Relaxed crystal structures

Rb2Sr4PbBi2 (I4/mmm), relaxed in r2SCAN:
{"group": "I4/mmm", "cell": {"a": 5.699, "c": 25.842}, "sites": [["Pb", "2a", 0, 0, 0], ["Sr", "8g", 0, 0.5, 0.0771], ["Bi", "4e", 0, 0, 0.3509], ["Rb", "4e", 0, 0, 0.2066]]}

Rb2Sr4PbBi2 (I4/mmm), relaxed in r2SCAN:
{"group": "I4/mmm", "cell": {"a": 5.801, "c": 25.199}, "sites": [["Pb", "2a", 0, 0, 0], ["Sr", "8g", 0, 0.5, 0.0791], ["Bi", "4e", 0, 0, 0.3494], ["Rb", "4d", 0, 0.5, 0.25]]}

Rb2Sr2PbTe (P4mm), relaxed in r2SCAN:
{"group": "P4mm", "cell": {"a": 5.895, "c": 8.368}, "sites": [["Pb", "1a", 0, 0, 0], ["Sr", "2c", 0.5, 0, 0.1911], ["Te", "1b", 0.5, 0.5, 0.4061], ["Rb", "2c", 0.5, 0, 0.7048]]}

Rb2Sr4PbBi2 (P-3m1), relaxed in r2SCAN:
{"group": "P-3m1", "cell": {"a": 5.745, "c": 14.744}, "sites": [["Pb", "1a", 0, 0, 0], ["Bi", "2d", "1/3", "2/3", 0.3062], ["Sr", "2d", "1/3", "2/3", 0.0759], ["Sr", "2c", 0, 0, 0.2384], ["Rb", "2d", "1/3", "2/3", 0.5765]]}

BaSr4PbBi2 (I-4m2), relaxed in r2SCAN:
{"group": "I-4m2", "cell": {"a": 5.691, "c": 24.342}, "sites": [["Pb", "2a", 0, 0, 0], ["Sr", "4f", 0, 0.5, 0.076], ["Sr", "4f", 0, 0.5, 0.9107], ["Bi", "4e", 0, 0, 0.3412], ["Ba", "2c", 0, 0.5, 0.25]]}
